Relaxed surfaces of Ag3NSeO3 (R3c)

Miller indices refer to the conventional cell with roughly a = 8.5 Å, c = 11.4 Å. A slab's termination, or an adsorbate's site, needn't be the most stable one. Unless it was free, the lattice is the bulk crystal's, which may come from another functional.

A (0001) slab (18 Ag, 6 N, 18 O and 6 Se atoms), relaxed in r2SCAN with the first 18 atoms held:
48
Lattice="8.4622 0 0 -4.2311 7.3285 0 0 0 26.1542" pbc="T T F"
Se 0 4.886 11.052
N 0 0 11.251
O 0.262 3.357 11.689
O -1.455 5.423 11.689
O 1.193 5.877 11.689
Ag 4.822 0.527 12.391
Ag 2.276 2.889 12.391
Ag 5.595 3.913 12.391
Se 0 0 12.977
N 4.231 2.443 13.177
O 1.455 0.537 13.615
O 7.269 0.992 13.615
O 3.969 5.8 13.615
Ag -0.591 2.97 14.317
Ag 1.955 5.332 14.317
Ag -1.364 6.355 14.317
Se 4.231 2.443 14.903
N 0 4.886 15.103
Se 0 0 7.227
O 7.007 0.496 7.97
O 1.157 1.013 7.97
O 4.53 5.82 7.97
Ag 0.589 2.906 8.726
Ag -2.009 5.365 8.726
Ag 1.42 6.386 8.726
Se 4.231 2.443 9.065
N 0 4.886 9.321
O 4.006 0.927 9.832
O 5.656 3.006 9.832
O 3.031 3.395 9.832
Ag 1.953 0.499 10.431
Ag 7.054 1.442 10.431
Ag 3.687 5.388 10.431
O 4.658 0.941 15.523
O 2.717 2.824 15.523
O 5.319 3.564 15.523
Ag 6.636 0.491 16.322
Ag 1.339 1.336 16.322
Ag 4.719 5.501 16.322
Se 0 4.886 16.851
N 0 0 16.998
O -0.319 3.362 17.465
O 1.479 5.372 17.465
O -1.16 5.923 17.465
Ag 3.626 0.63 17.947
Ag 6.103 2.825 17.947
Ag 2.964 3.873 17.947
N 4.231 2.443 18.553

A (0001) slab (36 Ag, 12 N, 36 O and 12 Se atoms), relaxed in r2SCAN with the first 38 atoms held:
96
Lattice="8.4622 0 0 0 14.657 0 0 0 25.9545" pbc="T T F"
Ag 0.591 2.97 11.052
Ag 6.508 5.332 11.052
Ag 1.364 6.355 11.052
Ag 4.822 10.298 11.052
Ag 2.276 12.66 11.052
Ag 5.595 13.684 11.052
Se 4.231 2.443 11.638
Se 0 9.771 11.638
N 0 4.886 11.838
N 4.231 12.214 11.838
O 3.969 0.914 12.275
O 5.686 2.98 12.275
O 3.038 3.435 12.275
O 8.2 8.242 12.275
O 1.455 10.308 12.275
O 7.269 10.763 12.275
Ag 1.955 0.446 12.977
Ag 7.099 1.47 12.977
Ag 3.64 5.413 12.977
Ag 6.186 7.775 12.977
Ag 2.867 8.798 12.977
Ag 7.871 12.741 12.977
Se 0 4.886 13.564
Se 4.231 12.214 13.564
N 0 0 13.763
N 4.231 7.328 13.763
O 0.262 3.357 14.201
O 7.007 5.423 14.201
O 1.193 5.877 14.201
O 4.494 10.685 14.201
O 2.776 12.751 14.201
O 5.424 13.206 14.201
Ag 4.822 0.527 14.903
Ag 2.276 2.889 14.903
Ag 5.595 3.913 14.903
Ag 0.591 7.855 14.903
Ag 6.508 10.217 14.903
Ag 1.364 11.241 14.903
Se 8.1 4.464 7.133
Se 3.97 11.81 7.358
O 5.708 11.8 7.373
O 1.106 3.76 7.495
O 8.372 6.112 7.63
O 3.625 13.4 7.731
Ag 6.512 13.684 7.92
Ag 1.994 6.356 8.012
Ag 5.353 5.265 8.17
N 4.008 6.905 8.165
N 7.773 0.652 8.322
O 6.998 3.941 8.341
O 3.729 10.903 8.78
Ag 2.637 3.487 8.94
Ag 6.873 10.834 8.918
Ag 6.102 1.756 9.115
Ag 3.69 0.292 9.231
Ag 1.79 10.276 9.223
Ag 7.809 7.55 9.269
O 0.829 13.219 9.565
Se 0.107 0.063 9.713
Se 4.167 7.317 9.816
N 4.215 2.422 9.921
N 8.356 9.658 9.917
O 5.426 8.382 10.135
O 1.345 1.099 10.228
O 2.774 7.976 10.502
O 4.482 5.956 10.787
O 7.564 14.61 11.077
Se 8.453 0.006 15.507
Se 4.068 7.523 15.483
N 4.221 2.442 15.724
N 8.443 9.784 15.72
O 2.764 8.413 15.932
O 7.288 1.028 16.059
O 3.899 5.969 16.138
O 8.156 13.125 16.107
O 1.468 0.481 16.163
O 5.417 8.113 16.262
Ag 2.001 5.137 16.61
Ag 6.106 12.708 16.617
Ag 3.221 13.928 17.105
N 4.25 12.165 17.294
Ag 7.186 3.214 17.372
Ag 5.16 10.085 17.403
Ag 2.641 10.999 17.382
Se 4.253 2.411 17.503
Ag 5.629 5.422 17.515
Se 8.28 9.654 17.487
Ag 1.278 2.448 17.598
N 0.351 4.373 17.561
Ag 8.177 6.278 17.666
O 7.551 8.224 17.948
O 3.133 1.317 18.116
O 5.702 1.881 18.084
O 3.889 3.892 18.135
O 7.299 10.822 18.101
O 1.288 9.687 18.249

A (0001) slab (36 Ag, 12 N, 36 O and 12 Se atoms), relaxed in r2SCAN with the first 38 atoms held:
96
Lattice="8.4622 0 0 0 14.657 0 0 0 25.9545" pbc="T T F"
Ag 0.591 2.97 11.052
Ag 6.508 5.332 11.052
Ag 1.364 6.355 11.052
Ag 4.822 10.298 11.052
Ag 2.276 12.66 11.052
Ag 5.595 13.684 11.052
Se 4.231 2.443 11.638
Se 0 9.771 11.638
N 0 4.886 11.838
N 4.231 12.214 11.838
O 3.969 0.914 12.275
O 5.686 2.98 12.275
O 3.038 3.435 12.275
O 8.2 8.242 12.275
O 1.455 10.308 12.275
O 7.269 10.763 12.275
Ag 1.955 0.446 12.977
Ag 7.099 1.47 12.977
Ag 3.64 5.413 12.977
Ag 6.186 7.775 12.977
Ag 2.867 8.798 12.977
Ag 7.871 12.741 12.977
Se 0 4.886 13.564
Se 4.231 12.214 13.564
N 0 0 13.763
N 4.231 7.328 13.763
O 0.262 3.357 14.201
O 7.007 5.423 14.201
O 1.193 5.877 14.201
O 4.494 10.685 14.201
O 2.776 12.751 14.201
O 5.424 13.206 14.201
Ag 4.822 0.527 14.903
Ag 2.276 2.889 14.903
Ag 5.595 3.913 14.903
Ag 0.591 7.855 14.903
Ag 6.508 10.217 14.903
Ag 1.364 11.241 14.903
Se 8.099 4.465 7.132
Se 3.969 11.812 7.358
O 5.707 11.805 7.374
O 1.101 3.759 7.503
O 8.367 6.112 7.631
O 3.619 13.402 7.734
Ag 6.512 13.688 7.918
Ag 1.988 6.358 8.014
Ag 5.341 5.263 8.163
N 4.002 6.907 8.164
N 7.775 0.654 8.316
O 6.988 3.94 8.332
O 3.729 10.902 8.777
Ag 2.64 3.501 8.946
Ag 6.872 10.837 8.92
Ag 6.107 1.766 9.11
Ag 3.699 0.296 9.227
Ag 1.789 10.279 9.224
Ag 7.806 7.55 9.274
O 0.824 13.221 9.568
Se 0.107 0.068 9.71
Se 4.166 7.317 9.816
N 4.215 2.419 9.919
N 8.356 9.659 9.916
O 5.425 8.381 10.133
O 1.345 1.102 10.222
O 2.775 7.976 10.505
O 4.482 5.954 10.783
O 7.557 14.624 11.07
Se 8.446 0 15.509
Se 4.056 7.49 15.484
N 4.223 2.441 15.724
N 8.433 9.776 15.723
O 2.754 8.375 15.945
O 7.266 1.004 16.058
O 3.885 5.918 16.092
O 8.16 13.11 16.094
O 1.453 0.48 16.171
O 5.398 8.054 16.297
Ag 1.991 5.125 16.632
Ag 6.121 12.684 16.641
Ag 3.287 13.944 17.108
Ag 5.088 10.059 17.336
N 4.255 12.144 17.287
Ag 7.174 3.232 17.42
Ag 2.605 11.04 17.438
Se 4.249 2.415 17.501
Ag 5.623 5.448 17.512
Se 8.242 9.66 17.485
Ag 1.255 2.431 17.59
N 0.35 4.371 17.591
Ag 8.178 6.276 17.703
O 7.54 8.224 17.961
O 3.129 1.318 18.105
O 5.693 1.882 18.092
O 3.885 3.896 18.131
O 7.225 10.82 18.065
O 1.231 9.742 18.281

A (10-14) slab (24 Ag, 8 N, 24 O and 8 Se atoms), relaxed in r2SCAN with the first 26 atoms held:
64
Lattice="8.4622 0 0 0 10.503 0 0 0 25.1496" pbc="T T F"
Ag 1.955 3.832 10.754
Ag 6.508 9.084 10.754
O 5.686 1.218 11.03
O 2.776 6.469 11.03
Ag 7.099 2.88 11.129
Ag 1.364 8.132 11.129
O 3.038 0.795 11.196
O 5.424 6.046 11.196
N 0 4.536 11.321
N 0 9.787 11.321
Ag 4.822 4.463 12.575
Ag 3.64 9.715 12.575
Se 0 5.169 12.927
Se 0 10.42 12.927
O 0.262 1.573 12.96
O 8.2 6.825 12.96
Ag 2.276 2.266 13.441
Ag 6.186 7.517 13.441
O 1.455 4.903 13.717
O 7.007 10.154 13.717
Ag 5.595 1.314 13.816
Ag 2.867 6.565 13.816
O 7.269 4.48 13.884
O 1.193 9.731 13.884
N 4.231 2.969 14.009
N 4.231 8.221 14.009
Se 0.034 8.454 7.376
Se 0.086 3.114 7.543
O 8.129 10.106 7.58
O 0.344 4.798 7.694
Ag 5.149 8.271 7.85
Ag 6.217 0.293 8.161
Ag 2.294 5.496 8.201
O 7.005 2.903 8.267
O 1.463 8.257 8.292
O 7.353 7.675 8.393
Ag 2.847 9.84 8.447
Ag 5.662 4.546 8.547
N 4.246 0.887 8.599
N 4.282 6.227 8.617
O 1.135 2.495 8.73
Ag 7.972 6.039 9.772
Ag 0.527 0.804 9.886
Se 4.232 1.474 10.212
O 3.985 3.132 10.272
Se 4.232 6.743 10.261
O 4.47 8.405 10.399
Ag 0.196 7.997 15.059
Ag 7.857 2.958 15.336
O 3.995 0.031 15.601
Se 4.445 8.922 15.617
Se 4.343 3.576 15.661
O 4.54 5.247 15.674
Ag 2.011 0.798 15.937
Ag 6.58 5.903 16.135
O 6.05 8.861 16.077
Ag 7.333 0.039 16.286
Ag 1.305 4.698 16.324
N 0.21 1.507 16.448
O 5.607 2.891 16.445
O 2.896 3.237 16.451
N 0.087 6.36 16.518
Ag 1.887 7.258 16.932
O 3.722 8.194 16.928
